Relaxed structures: Bi3Hf on amorphous ZrO2

The learned potential PET-MAD made the oxide and the electrode by melting and quenching. DFT then relaxed the atoms toward forces of 0.1 eV/Å.

A periodic stack of oxide and electrode (Bi29Hf9O84Zr42), relaxed in r2SCAN:
164
Lattice="10.5 0 0 0 10.5 0 0 0 27.9472" pbc="T T T"
O 10.355 5.15 0.269
Zr 7.892 1.595 0.363
Zr 3.639 3.379 0.366
Zr 3.786 0.017 0.47
O 7.228 10.039 0.81
O 7.322 3.587 0.91
O 5.8 6.649 1.097
O 1.825 2.74 1.154
Zr 9.751 6.755 1.192
O 4.768 8.945 1.242
O 9.742 2.394 1.293
O 2.038 0.092 1.578
O 2.254 7.689 1.702
O 4.557 1.551 1.75
O 4.056 4.763 1.753
O 10.21 10.152 2
Zr 4.077 7.247 2.28
O 8.128 7.843 2.407
O 7.591 1.439 2.491
O 8.732 5.38 2.458
Zr 8.241 9.778 2.62
Zr 0.841 1.765 2.657
Zr 8.149 3.474 2.867
O 10.484 7.388 3.101
Zr 1.411 8.917 3.088
Zr 5.554 1.204 3.545
O 2.378 2.852 3.686
O 6.083 3.288 3.684
Zr 3.913 4.336 3.708
O 3.48 8.67 3.736
O 6.45 9.893 3.722
O 9.947 2.904 3.844
O 2.516 5.802 3.877
O 5.077 6.175 3.943
Zr 8.755 6.614 4.132
O 1.203 0.419 4.189
O 9.023 9.7 4.598
O 3.971 0.681 4.813
O 8.082 4.484 4.774
O 1.356 8.49 5.217
O 7.409 7.582 5.309
O 6.647 1.327 5.434
O 4.274 3.335 5.453
O 10.156 5.934 5.463
Zr 2.542 2.086 5.587
Zr 1.718 6.209 5.577
Zr 9.932 3.752 5.728
Zr 3.384 9.329 5.702
Zr 7.209 9.84 5.681
Zr 5.507 6.861 5.764
Zr 6.504 3.409 5.878
O 1.507 4.185 5.992
Zr 0.098 10.197 6.003
O 3.464 7.139 6.192
O 5.389 8.971 6.222
O 0.07 1.831 6.257
O 2.126 0.257 6.621
O 6.062 5.213 6.612
O 8.357 3.102 6.974
O 8.64 10.447 7.056
Hf 9.269 1.565 8.036
Bi 4.552 2.145 8.219
Hf 2.011 0.672 8.708
Bi 0.275 8.622 8.757
Bi 3.455 8.601 9.144
Bi 4.447 5.107 9.17
Bi 0.682 3.035 9.818
Bi 6.687 0.877 10.231
Bi 9.969 0.396 10.944
Hf 3.78 2.605 11.087
Bi 6.498 4.133 11.297
Bi 2.556 5.517 11.49
Bi 2.624 10.259 11.622
Bi 5.144 6.895 12.416
Bi 5.29 0.898 13.064
Bi 1.828 2.878 13.459
Bi 9.94 4.917 13.642
Hf 4.535 4.14 13.688
Bi 7.11 3.155 14.875
Bi 0.694 7.055 15.313
Bi 4.071 6.777 15.358
Bi 7.513 7.061 15.597
Bi 10.494 1.957 16.03
Hf 2.043 4.383 16.022
Bi 4.388 2.166 16.056
Hf 9.146 4.695 16.565
Hf 5.838 4.853 16.988
Bi 4.682 9.552 17.686
Bi 10.46 0.111 18.544
Bi 7.425 0.338 18.543
Bi 0.7 6.204 18.452
Bi 3.428 3.967 18.69
Bi 7.793 7.136 18.659
Hf 0.499 3.229 18.759
Bi 7.739 3.867 19.121
Bi 4.736 6.9 19.272
Bi 2.856 0.537 19.479
Hf 5.403 1.677 20.183
O 0.717 3.113 20.798
O 1.998 6.562 21.268
O 7.513 8.43 21.412
O 9.627 6.266 21.487
Zr 0.662 5.114 21.576
O 5.589 0.321 21.67
O 8.222 1.902 21.676
O 5.326 3.012 21.689
Zr 7.727 10.316 21.734
Zr 10.206 1.94 22.093
O 9.851 10.33 22.052
O 2.193 9.299 22.22
Zr 7.16 3.39 22.618
Zr 8.249 7.076 22.609
O 4.647 5.638 22.704
Zr 3.65 0.062 22.762
Zr 3.132 7.048 22.763
O 2.625 1.873 22.86
O 9.856 3.781 22.949
Zr 3.789 3.752 23.022
O 2.083 4.962 23.26
O 7.605 5.218 23.301
Zr 0.581 9.412 23.533
O 9.461 8.077 23.812
O 4.31 8.746 23.759
O 7.623 10.402 23.867
O 6.653 7.546 24.007
O 0.033 1.246 24.083
O 5.603 3.719 24.131
O 1.675 7.668 24.157
O 7.923 2.534 24.293
O 4.977 0.757 24.365
O 2.303 10.304 24.607
Zr 5.819 5.855 24.699
Zr 6.059 9.409 24.787
O 3.357 3.179 24.945
O 3.719 6.356 24.916
Zr 9.151 4.16 24.983
Zr 1.846 1.803 25.058
Zr 8.789 0.828 25.414
O 0.669 3.634 25.447
O 10.115 5.988 25.362
Zr 1.818 5.499 25.477
O 10.309 9.613 25.575
Zr 5.33 2.299 25.666
Zr 3.014 8.404 25.697
O 7.453 4.978 25.869
Zr 9.332 7.817 26.002
O 7.601 8.942 26.136
O 6.884 1.267 26.487
O 5.753 6.761 26.521
O 9.098 2.772 26.584
O 4.931 9.298 26.552
O 1.952 7.06 26.652
O 1.103 1.407 26.864
O 3.95 1.603 27.063
O 5.23 3.93 27.058
O 2.328 4.335 27.177
O 2.397 9.589 27.225
O 9.214 0.404 27.383
Zr 0.419 3.337 27.672
O 8.146 6.881 27.746
Zr 6.68 5.255 27.786
O 10.291 8.24 27.807
Zr 6.371 8.319 27.893
Zr 0.541 10.136 27.898

A periodic stack of oxide and electrode (Bi29Hf9O84Zr42), relaxed in r2SCAN:
164
Lattice="10.5 0 0 0 10.5 0 0 0 27.6348" pbc="T T T"
O 9.036 4.844 0.013
Zr 8.355 9.825 0.044
Zr 1.764 6.042 0.103
Zr 7.982 3.023 0.193
Zr 4.011 8.879 0.227
O 0.78 1.198 0.323
Zr 2.148 2.688 0.588
O 6.119 2.185 0.722
O 8.608 1.167 0.827
O 6.64 4.792 0.858
O 4.998 7.087 0.876
O 6.715 9.421 1.164
O 8.046 7.107 1.315
O 2.509 7.631 1.277
O 1.991 4.551 1.484
O 0.201 6.579 1.505
Zr 5.035 3.928 1.691
O 3.643 1.765 1.845
O 9.486 9.495 1.823
Zr 5.536 0.632 2.043
Zr 9.077 5.421 2.068
Zr 10.148 1.085 2.179
O 8.857 3.247 2.189
O 4.224 9.477 2.304
Zr 0.739 8.272 2.518
O 1.241 2.385 2.655
O 1.24 10.265 2.771
O 3.976 5.273 2.866
Zr 7.707 8.579 2.871
Zr 4.168 7.341 2.958
O 5.694 2.737 3.15
O 6.217 7.236 3.166
O 7.016 0.053 3.365
Zr 2.674 1.041 3.565
O 10.383 4.682 3.628
Zr 1.931 4.415 3.65
O 7.801 5.146 3.827
O 9.611 7.807 3.789
O 2.185 7.771 3.854
O 9.534 1.3 4.124
O 3.14 2.955 4.354
Zr 8.803 3.361 4.37
O 4.466 0.697 4.589
O 7.391 8.593 4.949
O 4.513 7.204 4.98
Zr 5.115 2.945 5.137
Zr 6.522 6.379 5.053
O 7.16 2.255 5.332
O 2.2 5.368 5.322
Zr 7.241 0.174 5.416
O 1.863 0.712 5.47
O 5.592 4.732 5.641
Zr 2.53 7.272 5.814
Zr 9.281 7.983 5.848
O 10.005 3.014 5.951
Zr 0.016 1.148 6.064
O 9.122 10.121 6.21
O 8.073 6.537 6.349
O 0.64 7.733 6.369
Zr 3.901 0.173 6.577
O 5.868 10.365 6.737
O 3.235 8.902 6.831
O 4.248 2.307 7.011
Bi 3.859 5.733 8.491
Bi 1.093 4.407 8.581
Bi 1.427 0.843 8.926
Hf 3.815 2.799 8.872
Bi 1.386 8.157 9.306
Bi 8.871 1.171 9.352
Bi 4.97 0.248 9.926
Bi 8.838 8.58 9.918
Bi 6.511 3.3 10.119
Bi 9.24 5.311 10.541
Bi 3.99 4.881 11.393
Hf 1.149 3.507 11.589
Hf 0.266 0.239 11.68
Bi 2.871 8.689 11.909
Hf 8.78 2.533 12.096
Bi 3.304 1.352 12.297
Hf 10.224 7.842 12.495
Bi 7.885 10.18 12.732
Bi 6.629 4.157 13.492
Hf 9.664 4.939 13.629
Bi 1.933 5.89 13.687
Bi 7.515 7.25 13.852
Bi 0.245 2.134 14.278
Bi 1.042 9.402 14.688
Bi 7.515 1.735 15.131
Hf 10.136 6.959 15.965
Bi 3.977 2.901 16.188
Hf 1.2 4.195 16.237
Bi 8.453 4.513 16.605
Bi 7.354 7.835 16.837
Bi 9.387 10.087 16.814
Bi 2.9 6.749 16.9
Bi 5.323 5.004 18.122
Bi 0.055 2.317 18.418
Bi 2.893 1.266 18.466
Bi 0.816 8.472 18.559
Bi 10.452 5.543 18.869
Hf 2.659 4.224 19.05
O 7.796 0.148 20.606
O 7.629 3.175 20.608
O 5.106 6.903 20.924
O 3.007 4.769 20.974
Zr 5.09 4.929 21.333
Zr 6.735 1.601 21.4
O 4.934 2.79 21.615
O 7.614 8.216 21.593
O 0.461 3.342 21.678
O 5.273 0.055 21.94
O 1.488 7.21 21.876
O 0.418 10.213 21.875
Zr 8.938 3.741 21.971
Zr 5.543 8.505 21.972
Zr 8.909 9.876 22.039
O 9.758 5.632 22.116
Zr 1.408 5.271 22.309
O 7.154 5.043 22.407
O 9.058 1.634 22.495
Zr 0.896 1.61 22.726
O 2.631 0.356 22.845
Zr 1.81 8.884 22.847
Zr 8.253 6.759 22.872
Zr 4.245 1.59 23.217
O 4.94 5.295 23.336
O 9.624 8.238 23.312
O 3.832 8.268 23.253
O 6.641 2.169 23.404
O 2.52 2.785 23.367
O 6.311 7.814 23.767
O 7.829 10.217 23.753
O 2.631 5.74 23.873
O 8.549 3.718 24.106
O 0.685 4.303 24.215
Zr 6.386 4.178 24.35
O 0.103 1.143 24.524
Zr 8.413 1.659 24.651
Zr 4.341 6.762 24.666
O 1.183 8.965 24.7
O 4.542 3.156 24.788
O 8.783 6.24 24.816
O 4.986 0.486 24.87
Zr 2.566 4.036 25.108
Zr 6.38 9.492 25.106
Zr 9.912 7.983 25.343
Zr 9.857 4.615 25.688
O 6.043 5.703 25.696
O 6.802 2.961 25.999
O 5.076 8.21 26.142
Zr 1.254 0.258 26.15
O 7.431 0.434 26.161
O 2.683 1.819 26.228
O 9.316 2.664 26.283
O 3.225 5.95 26.269
O 0.377 6.529 26.295
O 7.782 8.265 26.31
Zr 4.991 1.917 26.524
O 10.066 9.58 26.609
O 1.28 4.087 26.742
O 2.418 9.409 26.91
Zr 6.608 6.694 27.465
O 4.814 0.206 27.629
O 4.022 3.51 27.553

A periodic stack of oxide and electrode (Bi29Hf9O84Zr42), relaxed in r2SCAN:
164
Lattice="10.5 0 0 0 10.5 0 0 0 27.7466" pbc="T T T"
O 5.244 8.579 0.32
O 2.869 0.132 0.456
Zr 9.022 8.797 0.453
Zr 7.16 5.38 0.563
Zr 3.879 7.015 0.577
O 8.756 1.954 0.736
Zr 10.132 3.762 0.791
O 1.366 2.39 0.91
Zr 6.691 1.948 1.092
O 2.242 8.049 1.075
O 0.216 10.168 1.174
O 7.589 7.421 1.295
O 5.604 0.32 1.607
O 1.024 4.86 1.595
O 5.412 6.054 1.554
O 10.056 7.572 1.672
O 6.449 3.844 1.843
O 3.538 3.469 1.914
O 8.134 9.846 1.87
O 8.686 4.994 2.001
Zr 6.208 8.939 2.303
Zr 1.237 6.697 2.418
Zr 2.305 9.822 2.351
Zr 9.515 0.847 2.613
O 3.292 6.385 2.743
O 10.031 2.874 2.782
Zr 4.641 4.754 3.033
O 7.568 1.708 3.076
Zr 1.908 2.626 3.096
O 4.187 9.023 3.1
O 3.352 1.084 3.204
Zr 8.641 6.898 3.211
O 0.985 0.64 3.359
Zr 7.947 3.685 3.539
O 6.684 7.566 3.72
O 1.742 8.368 3.71
O 0.034 6.268 3.961
O 5.909 3.712 4.221
O 2.875 4.059 4.232
O 6.452 10.094 4.183
O 9.331 0.496 4.616
O 8.104 5.412 4.566
Zr 4.41 0.166 4.725
Zr 3.571 7.417 4.66
O 8.938 8.107 4.813
O 4.656 5.76 4.98
O 1.048 2.61 5.121
Zr 7.456 1.033 5.319
Zr 0.787 0.485 5.546
O 8.231 2.993 5.485
O 2.714 0.094 5.665
O 5.377 1.663 5.722
O 2.04 6.529 5.709
Zr 6.933 8.368 5.692
O 4.803 8.661 5.69
Zr 0.099 7.358 5.842
Zr 1.641 4.399 5.917
Zr 4.949 3.777 6.065
O 0.493 9.189 6.312
Zr 8.19 4.928 6.557
O 10.27 5.303 6.588
O 7.471 10.056 6.609
O 7.492 6.762 6.739
O 3.159 3.941 7.001
O 6.401 4.207 7.218
Bi 0.489 1.103 8.577
Bi 9.324 8.157 9.02
Bi 2.252 7.321 9.293
Bi 3.328 10.181 9.306
Bi 7.131 1.74 9.549
Bi 5.814 7.59 9.451
Bi 9.159 5.363 10.304
Bi 1.911 2.668 10.737
Hf 0.832 9.727 10.898
Bi 5.304 3.135 11.396
Bi 6.132 9.991 11.397
Bi 9.445 1.752 11.563
Hf 8.778 8.234 11.925
Bi 6.519 6.155 11.976
Bi 1.116 6.604 12.071
Hf 3.209 0.369 12.483
Bi 3.89 8.041 13.228
Hf 0.975 9.22 13.936
Bi 5.308 1.613 14.234
Bi 8.545 10.027 14.326
Bi 1.739 1.855 14.586
Bi 8.898 2.799 14.598
Bi 9.156 6.704 14.614
Bi 2.321 6.691 15.5
Bi 6.004 8.404 15.77
Hf 3.267 9.834 15.828
Hf 10.281 0.579 16.474
Hf 7.118 1.264 16.685
Bi 4.125 2.328 17.034
Bi 0.064 8.129 17.055
Bi 6.988 4.204 17.595
Bi 4.21 7.349 17.908
Bi 9.694 2.922 18.196
Bi 1.981 0.059 18.441
Bi 7.769 9.043 18.365
Hf 4.962 10.288 18.617
Bi 5.92 2.493 19.829
Hf 8.558 0.876 20.027
O 4.715 9.826 20.595
O 10.312 0.256 20.769
O 1.03 4.048 21.102
O 2.099 7.842 21.404
Zr 2.817 10.091 21.403
O 3.025 1.491 21.598
O 3.782 5.111 21.565
O 8.22 5.115 21.559
O 7.634 0.141 21.733
O 5.741 7.319 21.748
Zr 2.676 3.444 21.932
O 8.938 2.246 22.01
Zr 9.854 4.121 22.138
Zr 3.761 6.926 22.244
Zr 6.031 9.476 22.212
Zr 6.741 5.737 22.627
Zr 10.194 0.567 22.688
Zr 6.968 1.989 22.824
Zr 0.623 7.76 22.858
O 4.018 9.042 22.94
O 9.552 9.021 22.925
O 10.347 5.978 23.01
O 5.566 0.697 23.107
O 0.922 2.167 23.135
O 6.059 3.939 23.149
O 1.528 9.845 23.111
O 2.552 4.147 23.829
O 2.354 7.17 23.954
O 6.905 8.597 24.012
O 4.934 6.323 24.157
O 9.705 3.859 24.264
O 8.852 0.647 24.353
O 7.633 5.753 24.501
O 7.138 2.48 24.818
Zr 2.97 9.061 24.777
Zr 1.072 3.108 24.888
Zr 8.771 9.125 24.87
O 10.193 7.666 25.039
Zr 9.668 5.695 25.245
Zr 6.216 4.244 25.33
Zr 3.112 5.613 25.361
O 4.757 9.654 25.6
O 1.115 5.04 25.734
Zr 5.893 7.777 25.657
O 4.314 3.986 25.773
O 1.642 9.994 25.812
Zr 8.352 1.662 26.226
O 2.299 2.125 26.205
O 3.671 7.484 26.167
O 10.293 2.423 26.524
O 7.763 8.235 26.469
O 9.498 10.223 26.637
O 6.044 5.997 26.674
O 6.855 0.652 27.074
O 7.17 3.539 27.091
O 9.173 5.26 27.177
Zr 0.985 0.687 27.255
Zr 4.775 0.077 27.457
O 3.121 5.326 27.482
O 4.854 2.13 27.688
Zr 3.233 3.25 27.677
